Relaxed structures: C2/m CuNbO3(021) on Pnma Ca2Si(001)

1 cell of CuNbO3(021) on 2 of Ca2Si(001), with [1-12] along [1-10]; the film is strained by +2.1% and −4.3% in the plane and +2.6% along its normal. The learned potential PET-MAD placed the film on the substrate, for up to three pairs of terminations. DFT then relaxed up to 6 Å on each side of the interface, with the rest of the substrate held and the rest of the film rigid, and the same atoms of each slab alone.

The interface (40 Ca, 28 Cu, 28 Nb, 84 O and 20 Si atoms), relaxed in r2SCAN+rVV10:
200
Lattice="4.809 7.5898 0 -4.809 7.5898 0 0 0 60.48" pbc="T T F"
Ca -1.203 3.541 6.809
Ca -1.203 11.131 6.809
Si 1.2 1.941 7.438
Si 1.2 9.531 7.438
Ca -3.615 6.577 7.454
Ca 1.194 6.577 7.454
Ca -1.204 8.663 8.927
Ca 3.605 8.664 8.927
Si -1.21 5.679 9.082
Si 3.599 5.679 9.082
Ca 1.201 3.678 9.831
Ca 1.201 11.268 9.831
Ca -3.603 7.482 11.1
Ca 1.206 7.482 11.1
Si -1.202 1.921 11.773
Si -1.202 9.511 11.773
Ca -1.202 4.967 12.033
Ca -1.202 12.557 12.033
Ca 1.202 2.623 13.385
Ca 1.202 10.213 13.385
Si 1.202 5.669 13.646
Si 1.202 13.259 13.646
Ca -1.202 7.735 14.316
Ca 3.607 7.735 14.316
Ca -1.202 3.94 15.601
Ca -1.202 11.53 15.601
Si -3.607 9.464 16.272
Si 1.202 9.464 16.272
Ca -3.607 6.418 16.532
Ca 1.202 6.418 16.532
Ca -1.202 8.762 17.885
Ca 3.607 8.762 17.885
Si -1.202 5.716 18.145
Si 3.607 5.716 18.145
Ca 1.202 3.65 18.815
Ca 1.202 11.239 18.815
Ca -3.607 7.444 20.101
Ca 1.202 7.444 20.101
Si -1.202 1.921 20.771
Si -1.202 9.511 20.771
Ca -1.202 4.967 21.031
Ca -1.202 12.557 21.031
Ca 1.202 2.623 22.384
Ca 1.202 10.213 22.384
Si 1.202 5.669 22.644
Si 1.202 13.259 22.644
Ca -1.038 7.673 23.169
Ca 3.447 7.751 23.377
Ca -1.105 11.492 24.551
Ca -1.373 3.84 24.681
Si 1.222 9.269 25.184
Si 1.103 2.222 25.414
Ca -3.635 6.686 25.43
Ca 1.196 6.132 25.634
Ca -1.255 8.53 26.595
Si -0.987 13.288 26.977
Si -1.402 5.698 27.313
Ca 3.517 8.687 27.265
O -2.649 6.946 27.496
Ca 0.811 10.841 28.002
Ca 1.919 3.57 28.352
O -1.041 9.594 28.46
Cu 0.333 6.099 28.774
Nb 0.706 13.976 28.818
Cu -1.436 4.357 29.067
O 2.38 9.575 29.055
O -0.229 0.411 29.37
O -0.057 3.166 29.777
O 0.258 12.448 29.777
O 1.545 5.276 30.045
Nb -1.393 8.723 30.116
O -2.538 7.234 30.283
Nb 3.579 9.286 30.46
O -2.429 10.18 30.594
Cu 1.472 11.714 30.883
Cu -1.506 5.896 31.095
O 0.114 8.697 31.166
Nb 1.167 4.008 31.323
O 2.797 7.933 31.651
O 2.432 10.463 31.784
O 0.098 2.282 32.133
O -0.42 4.825 32.177
Cu 3.77 6.78 32.677
O 2.412 4.111 32.782
Nb 1.249 8.791 32.798
Cu -3.799 8.571 33.023
O 0.087 10.207 33.413
Nb -1.104 3.392 33.493
O -0.074 13.045 33.491
O 0.513 7.452 33.736
O -2.74 7.393 33.853
O -2.355 4.586 34.141
O 2.734 9.406 34.094
Nb -1.098 11.457 34.157
Cu 1.605 6.323 34.567
O 0.2 3.392 34.83
Nb -3.437 6.035 34.813
Cu 3.717 8.111 34.947
O -2.016 10.119 35.325
O 2.545 5.058 35.449
O 0.159 11.973 35.803
O -0.09 14.504 35.928
Cu -1.01 8.925 36.303
Nb 1.334 3.409 36.438
O -2.304 6.046 36.423
Cu 1.091 10.706 36.689
Nb -0.99 13.164 37.117
O 0.216 4.818 37.173
O -0.031 7.629 37.161
O 0.622 2.031 37.339
O 2.152 9.585 37.585
O 2.563 6.796 37.741
Nb -1.043 6.035 37.797
O -2.006 11.573 37.756
Cu -3.134 8.489 38.229
Nb 1.441 8.202 38.476
O 0.269 13.148 38.493
Cu -1.023 10.277 38.61
O -1.947 4.696 38.988
O -2.195 7.225 39.112
O 0.229 6.55 39.466
O -0.02 9.081 39.591
Cu -0.941 3.502 39.966
Nb -3.405 5.575 40.101
O 2.574 8.213 40.086
Cu 1.16 5.284 40.351
O 0.038 2.206 40.824
Nb -0.92 7.741 40.78
O 0.286 14.574 40.836
O 0.692 11.788 41.002
O 2.221 4.162 41.248
O -1.936 6.15 41.419
O -2.176 8.963 41.403
Nb 3.835 8.202 41.46
Cu 1.744 10.656 41.892
Nb 1.51 2.779 42.138
O 0.338 7.725 42.156
Cu -0.953 4.854 42.273
O 2.932 6.863 42.65
O 2.683 9.392 42.774
O 0.298 1.127 43.128
O 0.049 3.657 43.254
Cu -0.872 13.259 43.629
O -2.165 10.38 43.749
Nb 1.473 7.742 43.764
Cu -3.579 7.45 44.014
Nb -0.851 2.318 44.442
O 0.355 9.152 44.498
O 0.108 11.962 44.486
O 0.761 6.365 44.664
O -2.519 6.329 44.91
O -2.107 3.54 45.066
O 2.942 8.317 45.082
Nb -0.905 10.369 45.123
Cu 1.813 5.233 45.555
O 0.408 2.302 45.818
Nb 1.58 12.536 45.801
Cu 3.925 7.021 45.935
O -1.808 9.029 46.313
O -2.056 11.558 46.437
O 0.367 10.884 46.791
O 0.119 13.414 46.917
Cu -0.802 7.835 47.291
O -2.096 4.957 47.412
Nb -3.267 9.909 47.426
Cu 1.299 9.617 47.677
O 0.177 6.539 48.149
Nb -0.782 12.075 48.105
O 0.424 3.728 48.161
O -3.929 8.497 48.323
O 2.728 5.681 48.615
O 2.42 8.529 48.581
O -1.766 10.436 48.689
Nb -0.876 4.914 48.825
Cu -2.908 7.302 49.195
Nb 1.577 7.144 49.376
O 0.413 12.033 49.599
Cu -0.785 9.21 49.699
O -1.707 3.519 49.929
O -2.04 6.022 50.14
O 0.476 5.389 50.422
Cu -0.554 2.256 50.636
O 0.245 7.941 50.603
Cu 1.723 4.135 50.909
O 2.828 6.824 50.906
O -4.224 8.468 51.235
Nb 1.68 11.973 51.154
O -1.774 10.582 51.463
Nb -0.482 6.495 51.929
Nb 4.234 7.104 52.021
O 1.426 10.429 52.022
O 0.518 13.191 52.213
Nb -2.798 9.341 52.327
O -1.511 4.851 52.382
O -1.739 7.844 52.71
Cu 2.49 9.194 52.833
Cu -0.245 3.588 52.977
O 0.785 6.474 53.085
O 3.593 7.872 53.51
O 1.109 2.533 53.685

The strained slab of C2/m CuNbO3(021) alone (28 Cu, 28 Nb and 84 O atoms), relaxed in r2SCAN+rVV10:
140
Lattice="4.809 7.5898 0 -4.809 7.5898 0 0 0 38.4" pbc="T T F"
O -3.059 5.894 6.632
O -0.766 8.1 6.805
O 2.012 9.524 7.262
Cu -1.754 4.809 7.361
Cu 0.334 6.788 7.473
O -0.254 0.555 7.614
O -0.493 3.54 7.935
Nb -3.983 6.658 7.979
O -2.52 10.363 8.102
O 1.378 5.541 8.264
Nb -1.382 8.887 8.293
Nb 3.299 9.476 8.398
O -0.164 12.994 8.856
Nb 1.133 3.999 9.139
O -2.549 7.526 9.077
O 0.02 9.151 9.422
Cu 1.142 11.861 9.415
Cu -1.427 6.148 9.677
O 2.588 8.042 9.732
O 2.362 10.599 9.916
O 0.064 2.371 10.167
O -0.275 4.884 10.378
O 2.406 3.942 10.699
Cu 3.617 6.825 10.687
Nb 1.259 8.853 10.971
Cu -3.888 8.673 11.11
Nb -1.079 3.474 11.507
O -0.202 13.14 11.626
O 0.108 10.319 11.697
O 0.427 7.478 11.791
O -2.86 7.493 11.99
O -2.372 4.686 12.147
O 2.682 9.45 12.182
Nb -1.209 11.517 12.183
Cu 1.553 6.366 12.655
O 0.148 3.435 12.918
Nb -3.489 6.079 12.901
Cu 3.665 8.154 13.035
O -2.068 10.163 13.413
O 2.493 5.102 13.537
O 0.107 12.017 13.891
O -0.142 14.547 14.017
Cu -1.062 8.969 14.391
Nb 1.282 3.452 14.526
O -2.356 6.09 14.512
Cu 1.039 10.75 14.777
O -0.083 7.673 15.249
Nb -1.042 13.208 15.205
O 0.164 4.862 15.261
O 0.57 2.075 15.427
O 2.1 9.629 15.673
O 2.511 6.84 15.829
O -2.058 11.617 15.844
Nb -1.095 6.079 15.886
Cu -3.186 8.533 16.317
Nb 1.389 8.246 16.564
O 0.217 13.192 16.581
Cu -1.075 10.321 16.698
O -1.999 4.74 17.076
O -2.247 7.269 17.2
O 0.177 6.594 17.554
O -0.072 9.124 17.679
Cu -0.993 3.546 18.054
Nb -3.457 5.619 18.189
O 2.522 8.257 18.174
Cu 1.108 5.327 18.439
O -0.014 2.25 18.912
Nb -0.972 7.785 18.868
O 0.234 14.618 18.924
O 0.64 11.832 19.09
O 2.169 4.205 19.336
O -1.988 6.194 19.507
Nb 3.783 8.246 19.548
O -2.228 9.007 19.491
Cu 1.692 10.7 19.98
Nb 1.458 2.823 20.227
O 0.286 7.769 20.244
Cu -1.005 4.898 20.361
O 2.88 6.906 20.738
O 2.631 9.435 20.863
O 0.246 1.171 21.216
O -0.003 3.701 21.342
Cu -0.924 13.302 21.717
O -2.217 10.424 21.837
Nb 1.421 7.786 21.852
Cu -3.631 7.494 22.102
Nb -0.903 2.362 22.53
O 0.303 9.195 22.587
O 0.056 12.006 22.575
O 0.709 6.408 22.753
O -2.571 6.372 22.998
O -2.159 3.584 23.154
O 2.89 8.361 23.17
Nb -0.957 10.413 23.211
Cu 1.761 5.277 23.643
O 0.356 2.346 23.906
Nb 1.528 12.579 23.889
Cu 3.873 7.065 24.023
O -1.86 9.073 24.401
O -2.108 11.602 24.525
O 0.315 10.927 24.879
O 0.067 13.458 25.005
Cu -0.854 7.879 25.379
Nb 1.49 2.363 25.514
O -2.148 5 25.5
Cu 1.247 9.661 25.765
O 0.372 3.772 26.249
O 0.125 6.583 26.237
Nb -0.834 12.118 26.193
O -3.981 8.541 26.411
O 2.676 5.725 26.703
O 2.368 8.573 26.669
O -1.818 10.479 26.777
Nb -0.928 4.958 26.914
Cu -2.96 7.345 27.283
Nb 1.525 7.187 27.465
O 0.361 12.077 27.687
Cu -0.837 9.254 27.788
O -1.759 3.563 28.017
O -2.092 6.066 28.229
O 0.424 5.433 28.51
Cu -0.606 2.3 28.724
O 0.193 7.984 28.691
Cu 1.671 4.179 28.997
O 2.776 6.867 28.994
Nb 1.628 12.017 29.242
O 0.533 0.921 29.323
O -1.826 10.626 29.551
Nb -0.534 6.538 30.017
Nb 4.182 7.147 30.109
O 1.374 10.472 30.11
O 0.466 13.234 30.301
Nb -2.85 9.385 30.415
O -1.563 4.895 30.47
O -1.791 7.887 30.798
Cu 2.438 9.238 30.921
Cu -0.297 3.632 31.065
O 0.733 6.518 31.173
O 3.541 7.915 31.598
O 1.058 2.576 31.773
